Relaxed surfaces of Mo3Pt (Pm-3n)

Miller indices refer to the conventional cell with roughly a = 5.0 Å. A slab's termination, or an adsorbate's site, needn't be the most stable one. Unless it was free, the lattice is the bulk crystal's, which may come from another functional.

A (210) slab with O added as an adsorbate (96 Mo, 1 O and 32 Pt atoms), relaxed in RPBE with the first 66 atoms held:
129
Lattice="10.063 0 0 0 22.5015 0 0 0 23.5806" pbc="T T F"
Pt 0 22.381 6.145
Pt 5.031 22.381 6.145
Mo 0 4.485 6.825
Mo 5.031 4.485 6.825
Mo 0 15.78 6.884
Mo 5.031 15.78 6.884
Pt 2.516 3.347 7.003
Pt 7.547 3.347 7.003
Pt 2.516 14.595 7.069
Pt 7.547 14.595 7.069
Mo 2.516 0.494 7.212
Mo 7.547 0.494 7.212
Mo 2.516 6.16 7.228
Mo 7.547 6.16 7.228
Mo 2.516 17.446 7.239
Mo 7.547 17.446 7.239
Mo 2.516 11.792 7.322
Mo 7.547 11.792 7.322
Mo 1.308 20.338 7.401
Mo 3.724 20.338 7.401
Mo 6.339 20.338 7.401
Mo 8.755 20.338 7.401
Mo 1.297 9.101 7.502
Mo 3.734 9.101 7.502
Mo 6.329 9.101 7.502
Mo 8.766 9.101 7.502
Mo 0 2.194 7.645
Mo 5.031 2.194 7.645
Mo 0 13.489 7.771
Mo 5.031 13.489 7.771
Pt 0 6.852 8.053
Pt 5.031 6.852 8.053
Pt 0 18.148 8.086
Pt 5.031 18.148 8.086
Mo 0 11.243 8.822
Mo 5.031 11.243 8.822
Mo 0 0 8.945
Mo 5.031 0 8.945
Mo 1.255 4.451 9.247
Mo 3.777 4.451 9.247
Mo 6.286 4.451 9.247
Mo 8.808 4.451 9.247
Mo 2.516 1.728 9.302
Mo 7.547 1.728 9.302
Mo 2.516 7.348 9.323
Mo 7.547 7.348 9.323
Mo 1.24 15.719 9.316
Mo 3.792 15.719 9.316
Mo 6.271 15.719 9.316
Mo 8.823 15.719 9.316
Mo 2.516 18.552 9.348
Mo 7.547 18.552 9.348
Mo 2.516 12.998 9.396
Mo 7.547 12.998 9.396
Pt 2.516 10.227 9.627
Pt 7.547 10.227 9.627
Pt 2.516 21.427 9.56
Pt 7.547 21.427 9.56
Mo 0 9.08 10.187
Mo 5.031 9.08 10.187
Mo 0 20.323 10.155
Mo 5.031 20.323 10.155
Pt 0 2.272 10.496
Pt 5.031 2.272 10.496
Pt 0 13.479 10.585
Pt 5.031 13.479 10.585
Mo 5.036 6.667 10.876
Mo 10.058 6.667 10.877
Mo 0.001 17.924 10.923
Mo 5.031 17.924 10.923
Pt 7.545 5.508 11.453
Pt 2.515 5.571 11.495
Pt 2.516 16.828 11.522
Pt 7.548 16.831 11.521
Mo 2.517 2.787 11.68
Mo 7.547 2.752 11.68
Mo 7.549 8.362 11.739
Mo 2.516 19.7 11.728
Mo 7.548 19.7 11.732
Mo 1.239 0.035 11.765
Mo 3.793 0.035 11.765
Mo 6.272 0.029 11.76
Mo 8.823 0.028 11.76
Mo 2.519 8.435 11.793
Mo 6.29 11.294 11.787
Mo 8.806 11.286 11.786
Mo 2.514 14.026 11.795
Mo 7.55 14.043 11.768
Mo 1.228 11.309 11.878
Mo 3.806 11.309 11.876
Mo 0.009 15.751 12.139
Mo 5.022 15.752 12.141
Mo 0.003 4.512 12.285
Mo 5.027 4.515 12.287
Pt 5.062 8.941 13
Pt 10.04 8.936 13.001
Pt 5.032 20.106 12.992
Pt 10.062 20.104 12.993
Mo 5.036 2.242 13.298
Mo 10.056 2.242 13.298
Mo 5.091 13.532 13.441
Mo 10.006 13.527 13.438
Mo 1.255 6.683 13.624
Mo 3.788 6.685 13.613
Mo 6.333 6.656 13.575
Mo 8.769 6.653 13.566
Mo 1.305 17.922 13.672
Mo 3.726 17.922 13.677
Mo 6.34 17.914 13.677
Mo 8.754 17.91 13.682
Mo 2.504 3.954 13.752
Mo 7.542 3.95 13.767
Mo 7.554 9.726 13.762
Mo 2.515 20.815 13.834
Mo 7.547 20.814 13.834
Mo 2.538 15.25 13.876
Mo 7.544 15.272 13.863
Pt 2.515 1.179 14.006
Pt 7.547 1.163 14.004
Pt 7.55 12.388 14.031
Mo 2.519 9.402 14.054
Pt 2.52 12.417 14.13
Mo 0.017 22.468 14.208
Mo 5.014 22.47 14.208
Mo 0.208 11.237 14.275
Mo 4.834 11.241 14.274
Pt 0.023 15.854 14.91
Pt 5.027 15.866 14.926
O 2.517 7.647 15.008

A (210) slab (96 Mo and 32 Pt atoms), relaxed in RPBE with the first 66 atoms held:
128
Lattice="10.063 0 0 0 22.5015 0 0 0 23.5806" pbc="T T F"
Pt 0 22.381 6.145
Pt 5.031 22.381 6.145
Mo 0 4.485 6.825
Mo 5.031 4.485 6.825
Mo 0 15.78 6.884
Mo 5.031 15.78 6.884
Pt 2.516 3.347 7.003
Pt 7.547 3.347 7.003
Pt 2.516 14.595 7.069
Pt 7.547 14.595 7.069
Mo 2.516 0.494 7.212
Mo 7.547 0.494 7.212
Mo 2.516 6.16 7.228
Mo 7.547 6.16 7.228
Mo 2.516 17.446 7.239
Mo 7.547 17.446 7.239
Mo 2.516 11.792 7.322
Mo 7.547 11.792 7.322
Mo 1.308 20.338 7.401
Mo 3.724 20.338 7.401
Mo 6.339 20.338 7.401
Mo 8.755 20.338 7.401
Mo 1.297 9.101 7.502
Mo 3.734 9.101 7.502
Mo 6.329 9.101 7.502
Mo 8.766 9.101 7.502
Mo 0 2.194 7.645
Mo 5.031 2.194 7.645
Mo 0 13.489 7.771
Mo 5.031 13.489 7.771
Pt 0 6.852 8.053
Pt 5.031 6.852 8.053
Pt 0 18.148 8.086
Pt 5.031 18.148 8.086
Mo 0 11.243 8.822
Mo 5.031 11.243 8.822
Mo 0 0 8.945
Mo 5.031 0 8.945
Mo 1.255 4.451 9.247
Mo 3.777 4.451 9.247
Mo 6.286 4.451 9.247
Mo 8.808 4.451 9.247
Mo 2.516 1.728 9.302
Mo 7.547 1.728 9.302
Mo 2.516 7.348 9.323
Mo 7.547 7.348 9.323
Mo 1.24 15.719 9.316
Mo 3.792 15.719 9.316
Mo 6.271 15.719 9.316
Mo 8.823 15.719 9.316
Mo 2.516 18.552 9.348
Mo 7.547 18.552 9.348
Mo 2.516 12.998 9.396
Mo 7.547 12.998 9.396
Pt 2.516 10.227 9.627
Pt 7.547 10.227 9.627
Pt 2.516 21.427 9.56
Pt 7.547 21.427 9.56
Mo 0 9.08 10.187
Mo 5.031 9.08 10.187
Mo 0 20.323 10.155
Mo 5.031 20.323 10.155
Pt 0 2.272 10.496
Pt 5.031 2.272 10.496
Pt 0 13.479 10.585
Pt 5.031 13.479 10.585
Mo 0 6.671 10.892
Mo 5.032 6.671 10.892
Mo 0.001 17.927 10.922
Mo 5.029 17.927 10.922
Pt 2.516 5.518 11.45
Pt 7.548 5.53 11.454
Pt 2.514 16.829 11.518
Pt 7.546 16.834 11.52
Mo 2.516 2.749 11.684
Mo 7.548 2.76 11.683
Mo 2.515 19.699 11.733
Mo 7.546 19.704 11.73
Mo 1.236 0.03 11.774
Mo 3.796 0.029 11.774
Mo 6.274 0.033 11.759
Mo 8.821 0.032 11.759
Mo 2.516 8.383 11.752
Mo 7.548 8.413 11.757
Mo 1.261 11.293 11.802
Mo 3.772 11.289 11.803
Mo 2.517 14.031 11.773
Mo 7.548 14.03 11.781
Mo 6.271 11.305 11.866
Mo 8.825 11.302 11.867
Mo 5.04 15.755 12.138
Mo 10.053 15.756 12.137
Mo -0.001 4.509 12.264
Mo 5.033 4.509 12.264
Pt 0.018 8.907 13.036
Pt 5.017 8.907 13.036
Pt 0.003 20.1 12.992
Pt 5.03 20.1 12.992
Mo 5.036 2.256 13.308
Mo 10.059 2.256 13.308
Mo 4.96 13.548 13.438
Mo 0.068 13.55 13.438
Mo 1.296 6.636 13.578
Mo 3.738 6.635 13.577
Mo 6.323 6.664 13.578
Mo 8.774 6.664 13.577
Mo 1.313 17.906 13.69
Mo 3.725 17.905 13.676
Mo 6.342 17.92 13.683
Mo 8.759 17.918 13.668
Mo 2.516 3.948 13.76
Mo 7.547 3.971 13.757
Mo 2.518 9.659 13.8
Mo 7.548 20.828 13.823
Mo 7.549 9.537 13.89
Mo 7.526 15.249 13.87
Mo 2.495 15.265 13.862
Mo 2.517 20.791 13.851
Pt 2.516 1.163 14.017
Pt 7.548 1.168 14.001
Pt 2.515 12.362 14.047
Pt 7.548 12.454 14.11
Mo 0.03 22.468 14.2
Mo 5.004 22.468 14.2
Mo 5.204 11.263 14.266
Mo 9.893 11.264 14.266
Pt 5.031 15.866 14.93
Pt 10.029 15.866 14.93
